Relaxed surfaces of Bi12TiO20 (I23)

Miller indices refer to the conventional cell with roughly a = 10.2 Å. A slab's termination, or an adsorbate's site, needn't be the most stable one. Unless it was free, the lattice is the bulk crystal's, which may come from another functional.

A (110) slab (24 Bi, 40 O and 2 Ti atoms), relaxed in r2SCAN with the first 26 atoms held:
66
Lattice="8.8481 0 0 -2.9494 8.3421 0 0 0 29.0116" pbc="T T F"
O 2.174 6.387 11.68
O 0.609 0.861 11.919
Bi 4.967 5.011 12.019
Bi 3.018 1.856 12.249
Bi 0.069 6.407 12.386
O 5.123 2.477 12.584
Ti 0 0 13.412
O 3.419 0 13.412
O 7.021 0 13.412
O -1.14 3.223 13.412
O -2.34 6.619 13.412
O 0.628 5.656 14.239
Bi 6.018 2.2 14.437
Bi 0.744 3.464 14.574
Bi 3.068 6.354 14.804
O 0.609 0.861 14.904
O 5.297 4.179 15.143
O 3.577 2.059 15.324
Bi 3.018 0.079 15.6
Bi 6.642 5.603 15.83
O 2.174 7.82 15.97
O -0.602 3.581 16.151
O 2.348 4.753 16.165
O 4.759 6.73 16.203
Bi 7.917 0.46 16.993
Bi 3.693 3.446 17.055
Bi 4.032 7.119 7.594
Bi 0.29 2.032 7.65
O 2.106 0.018 8.048
O 3.573 5.154 7.962
O 6.049 6.215 8.22
O -0.948 3.455 8.497
Bi 3.694 1.141 8.62
Bi 5.777 4.177 8.731
O 8.286 0.506 8.871
O 1.859 2.629 8.9
O 2.508 7.808 8.878
Bi 2.023 4.736 9.676
Bi -2.077 7.55 9.797
O 3.778 3.896 10.492
O 3.544 0.597 10.616
O 6.577 4.614 10.683
O 4.766 6.803 10.699
Bi 3.134 8.137 11.155
Bi -0.795 2.746 11.34
O 0.81 4.005 11.478
O 1.757 2.554 17.699
O 6.612 4.779 17.823
O -2.2 8.016 17.827
O 3.573 0.359 17.866
Bi -0.271 3.965 18.313
Bi 1.882 6.911 18.397
O 3.579 8.133 18.592
O 7.917 2.075 18.927
O 3.509 5.194 18.854
Bi 2.098 1.078 19.174
Bi 5.826 6.246 19.737
O 3.666 2.536 19.869
O -0.84 5.892 20.211
Bi 6.733 0.938 20.397
Ti 3.449 4.231 20.407
O 1.71 7.515 20.468
O 5.344 8.101 20.899
O 1.726 4.563 21.085
O 4.939 4.869 21.189
Bi 0.603 6.193 21.658

A (310) slab (48 Bi, 80 O and 4 Ti atoms), relaxed in r2SCAN:
132
Lattice="10.2169 0 0 -5.1085 16.1543 0 0 0 29.4031" pbc="T T F"
Bi 7.006 1.672 7.448
O 7.831 3.421 8.099
Bi 0.419 13.145 8.354
O 5.3 1.814 8.584
O 2.404 12.648 8.648
O 8.319 0.913 8.902
O 2.2 6.038 8.852
O 1.322 9.143 8.884
O -1.645 15.354 9.054
Bi -0.432 2.571 9.297
Bi 3.075 7.832 9.359
O 1.037 14.909 9.409
O -0.445 11.638 9.536
O 5.276 12.556 9.553
Bi 3.083 14.902 9.909
Bi 3.265 4.371 10.028
Ti 0.207 9.908 10.034
Bi -3.415 14.865 10
Bi 6.806 4.32 10.104
Bi 3.522 11.539 10.149
Bi 4.671 0.581 10.162
O 2.948 1.992 10.386
O 4.672 6.529 10.357
Bi 0.221 6.194 10.463
O 8.774 3.837 10.638
Bi -3.31 11.342 10.594
O -0.944 8.685 10.663
O 1.324 4.299 10.781
O -0.018 1.276 10.947
O -2.566 13.257 11.022
O 1.921 7.374 11.131
O 2.791 13.131 11.334
O 6.156 2.739 11.435
O 1.168 10.421 11.51
O 7.085 5.708 11.804
O 2.589 15.774 11.801
O -2.791 15.773 11.877
O 5.315 11.562 12.026
Bi 1.81 1.653 12.17
O 3.955 4.466 12.186
O 6.432 8.771 12.207
Bi 5.275 6.904 12.307
O 3.746 9.016 12.391
O -1.965 10.974 12.424
Bi -0.149 12.172 12.542
Bi 8.448 1.388 12.633
O -0.109 6.141 12.576
Ti 5.084 3.187 12.882
Bi -1.814 8.825 12.926
Bi 1.784 8.617 12.981
O 4.08 1.8 13.409
Bi 3.371 13.731 13.354
Bi 8.43 5.052 13.481
Bi -3.325 14.012 13.502
O 10.057 0.364 13.604
Bi 4.97 10.284 13.631
Bi 0.19 15.594 13.748
Bi 1.773 4.933 13.76
O -1.347 13.625 13.94
O 3.24 11.677 13.983
O 1.416 13.814 14.028
O 2.574 6.81 14.136
O 0.138 10.946 14.235
O 7.06 0.693 14.294
O 6.124 3.723 14.277
O 7.647 6.717 14.401
O -2.57 9.438 15.002
O 6.124 12.431 15.126
O -3.157 15.461 15.109
O 0.138 5.208 15.169
O 2.574 9.345 15.267
O 1.416 2.341 15.375
O 3.24 4.477 15.42
O 8.87 2.529 15.464
Bi 1.773 11.221 15.643
Bi 0.19 0.56 15.655
Bi 4.97 5.87 15.772
O -0.16 15.79 15.799
Bi 6.892 2.142 15.901
Bi -1.787 11.102 15.922
Bi 3.371 2.423 16.049
O 4.08 14.354 15.994
Bi 1.784 7.537 16.423
Bi -1.814 7.329 16.478
Ti 5.084 12.967 16.521
O -0.109 10.013 16.827
Bi -1.769 14.766 16.771
Bi -0.149 3.983 16.861
O 8.252 5.18 16.979
O 3.746 7.138 17.012
Bi 5.275 9.25 17.096
O 6.432 7.384 17.196
O 3.955 11.688 17.217
Bi 1.81 14.501 17.234
O 5.315 4.593 17.377
O 7.426 0.381 17.526
O 2.589 0.38 17.602
O -3.131 10.446 17.599
O 1.168 5.734 17.893
O -4.061 13.415 17.968
O 2.791 3.023 18.069
O 1.921 8.78 18.272
O 7.651 2.897 18.381
O -0.018 14.878 18.457
O 1.324 11.855 18.623
O -0.944 7.47 18.74
Bi 6.907 4.812 18.809
O -1.443 12.318 18.765
Bi 0.221 9.961 18.94
O 4.672 9.625 19.046
O 2.948 14.162 19.017
Bi 4.671 15.574 19.241
Bi 3.522 4.615 19.254
Bi -3.411 11.835 19.3
Bi 6.802 1.289 19.403
Ti 0.207 6.247 19.369
Bi 3.265 11.784 19.376
Bi 3.083 1.252 19.494
O 5.276 3.599 19.85
O -0.445 4.517 19.867
O 1.037 1.245 19.994
Bi 3.075 8.323 20.044
Bi -0.432 13.583 20.106
O 8.572 0.8 20.349
O 1.322 7.012 20.519
O -1.898 15.241 20.501
O 2.2 10.117 20.551
O 2.404 3.507 20.755
O 5.3 14.341 20.819
Bi 0.419 3.009 21.049
O -2.386 12.733 21.304
Bi -3.211 14.483 21.955

A (211) slab (36 Bi, 60 O and 3 Ti atoms), relaxed in r2SCAN with the first 36 atoms held:
99
Lattice="8.8481 0 0 0 14.4489 0 0 0 27.7875" pbc="T T F"
O 0.628 6.397 11.521
Bi 5.967 1.163 11.892
O 6.526 12.536 12.095
Bi 3.068 5.832 12.219
Bi 0.119 13.423 12.236
Bi 0.069 8.25 12.272
O 2.174 8.956 12.252
O 8.073 0.827 12.513
O 6.508 7.224 12.484
O 4.759 4.433 12.595
O 4.759 10.016 12.595
Bi 2.018 2.189 12.908
O 1.81 0 13.259
Bi 6.642 10.806 13.482
Bi 3.693 13.286 13.5
O 2.348 11.709 13.617
O 2.174 4.666 13.685
O 6.648 2.753 13.834
Bi 3.068 9.643 13.995
O 3.699 1.913 14.095
O 0.469 7.224 14.207
O 4.071 7.224 14.207
Ti 5.899 7.224 14.207
O 8.247 12.717 14.215
Bi 0.069 5.036 14.286
O 0.749 2.559 14.692
Bi 4.967 3.643 14.667
O 0.628 9.964 14.834
O 5.297 11.696 14.789
Bi 7.917 1.393 15.047
O 6.508 5.732 15.068
O 6.508 8.716 15.068
Bi 0.744 12.03 15.639
O 3.577 13.622 15.692
Bi 0.069 8.387 16.063
O 0.628 5.312 16.266
O 6.813 13.21 7.668
Bi 6.039 0.611 7.979
O 8.024 1.486 8.007
Bi 6.194 6.302 8.145
Bi 0.199 13.052 8.139
O 1.231 11.111 8.35
O 1.8 2.846 8.453
O 5.317 8.071 8.469
O 3.834 14.207 8.496
Bi 8.048 9.724 8.816
O 7.932 7.183 8.916
Bi 3.579 3.253 9.407
Bi 0.804 6.013 9.415
O 8.258 4.476 9.5
Bi 0.097 2.33 9.597
O 3.825 10.17 9.659
O 8.033 11.902 9.661
O 1.118 14.158 9.848
O 5.386 5.522 9.949
Ti 2.982 14.363 9.987
O 6.311 0.048 10.068
O 0.698 9.024 10.099
Bi 5.881 12.246 10.072
Bi 2.015 10.805 10.344
O 6.668 9.801 10.488
Bi 4.906 8.635 10.578
O 6.359 2.769 10.656
O 2.43 4.441 10.687
O 3.42 1.602 10.773
O 3.587 13.09 11.103
Bi 6.664 4.757 11.4
Bi 3.156 6.185 16.309
Bi 5.931 13.044 16.34
Bi 3.023 1.052 16.409
O 5.199 1.707 16.386
O 0.746 0.073 16.595
O 7.671 11.58 16.719
O 7.727 2.823 16.785
O 2.171 8.001 16.821
Bi 5.075 9.446 17.038
Bi 6.716 6.087 17.381
O 4.723 7.234 17.401
O 5.261 4.566 17.719
Bi 0.595 3.839 17.832
O 5.242 11.831 17.908
Bi 6.178 2.154 18.143
O 6.788 9.099 18.106
O 7.169 0.188 18.188
O 0.678 9.806 18.19
O 3.604 0.05 18.293
Ti 0.123 14.343 18.294
O 2.471 5.462 18.373
Bi 3.101 12.219 18.518
Bi 7.783 10.953 18.743
O 0.528 12.662 18.736
O 7.953 4.858 18.784
O 3.626 9.792 18.808
Bi 2.094 8.464 18.927
O 3.652 2.729 19.204
O 1.043 1.041 19.403
Bi 4.054 4.692 19.468
Bi 2.959 0.685 20.21
O 3.172 12.966 20.421

A (301) slab (48 Bi, 80 O and 4 Ti atoms), relaxed in r2SCAN with the first 50 atoms held:
132
Lattice="10.2169 0 0 5.1085 16.1543 0 0 0 27.5284" pbc="T T F"
Bi 4.946 0.486 11.437
O 7.082 4.479 11.415
O 8.855 10.438 11.455
O 6.163 14.258 11.481
Bi 10.379 5.778 11.718
O 10.089 3.722 11.75
O 7.64 7.525 11.785
O 2.577 7.768 11.866
Ti 5.108 12.923 12.149
O 7.685 1.925 12.432
O 2.532 2.167 12.513
O 4.98 5.97 12.547
Bi 5.271 3.915 12.58
O 6.163 11.589 12.816
O 8.855 15.408 12.842
O 1.974 5.213 12.883
Bi 10.054 9.206 12.861
Bi 13.518 16.065 13.025
O 11.579 15.328 13.085
Bi 6.916 15.963 13.333
O 5.236 8.554 13.408
O 13.351 10.427 13.397
O 14.27 13.591 13.483
Bi 3.258 6.879 13.614
Bi 6.959 7.187 13.717
Bi 12.068 12.198 13.812
Bi 8.366 12.506 13.915
O 9.162 5.794 14.045
O 8.243 8.959 14.131
O 10.345 10.831 14.12
Bi 1.807 3.423 14.195
O 6.47 4.058 14.443
Bi 8.41 3.32 14.504
O 7.082 14.172 14.646
O 3.747 3.977 14.686
O 11.272 7.796 14.712
Bi 4.946 10.179 14.668
Bi 10.379 15.47 14.949
O 2.532 1.063 15.016
O 10.089 13.415 14.981
O 7.685 1.306 15.097
Ti 10.217 6.462 15.38
O 7.685 11.617 15.663
O 12.749 11.86 15.744
Bi 5.271 13.608 15.811
O 4.98 15.663 15.778
O 11.272 5.127 16.047
Bi 4.946 2.745 16.091
O 3.747 8.947 16.073
O 12.191 14.906 16.114
Bi 12.725 8.521 7.458
Bi 6.098 8.834 7.585
O 5.405 10.759 7.615
O 3.72 2.355 7.789
O 2.638 6.322 7.754
Bi 2.952 0.305 8.05
O 10.722 7.897 8.023
Bi 10.667 5.826 8.096
Bi 6.673 0.047 8.204
O 1.088 1.009 8.337
O 5.326 4.875 8.451
O 12.754 14.272 8.501
O 8.475 0.892 8.632
O 4.403 8.163 8.626
O 7.358 14.111 8.585
Bi 5.449 12.557 8.687
Ti 4.846 3.171 8.895
O 12.417 9.871 9.044
O 7.311 8.787 9.242
O 10.134 12.42 9.396
O 6.035 1.863 9.485
Bi 10.269 10.338 9.536
Bi 15.065 15.811 9.52
O 9.022 5.753 9.65
Bi 3.671 5.972 9.604
O 11.676 5.429 9.926
O 7.023 11.736 9.866
O 10.61 15.215 9.962
Bi 7.073 6.244 10.127
O 3.132 0.608 10.182
Bi 8.338 13.451 10.271
O 3.872 3.729 10.351
Bi 12.151 13.622 10.361
Bi 1.746 2.497 10.577
O 4.216 12.288 10.601
Bi 8.417 2.74 10.657
O 10.203 1.142 11.004
O 13.343 15.334 11.007
Bi 6.864 9.89 11.119
Bi 3.205 9.72 11.205
O 11.458 10.496 11.371
O 6.35 8.889 16.157
Bi 8.313 9.665 16.323
Bi 11.972 9.495 16.409
O 10.203 2.089 16.525
O 8.235 4.051 16.521
Bi 8.417 0.49 16.871
O 9.324 7.097 16.927
Bi 1.746 0.734 16.951
Bi 7.042 5.763 17.168
O 8.98 15.656 17.177
O 3.132 2.623 17.347
Bi 3.229 5.934 17.258
Bi 12.181 13.142 17.402
O 5.502 4.17 17.566
O 6.568 13.956 17.602
O 12.132 7.649 17.663
Bi 8.78 13.413 17.924
O 14.131 13.633 17.878
O 6.035 1.368 18.043
Bi 9.956 3.575 18.009
Bi 5.161 9.047 17.992
O 5.025 6.965 18.133
O 12.419 10.598 18.286
O 7.308 9.514 18.484
Ti 4.846 0.06 18.633
Bi 10.558 6.829 18.841
O 8.475 2.339 18.897
O 2.249 5.274 18.943
O 9.512 11.223 18.903
O 7.646 5.113 19.027
O 10.434 14.51 19.078
O 1.088 2.222 19.191
Bi 6.673 3.184 19.324
Bi 5.559 13.559 19.432
Bi 2.952 2.926 19.479
O 5.613 11.488 19.505
O 3.72 0.876 19.739
O 7.747 13.063 19.775
O 10.514 8.626 19.914
Bi 11.206 10.551 19.943
Bi 7.617 10.864 20.071
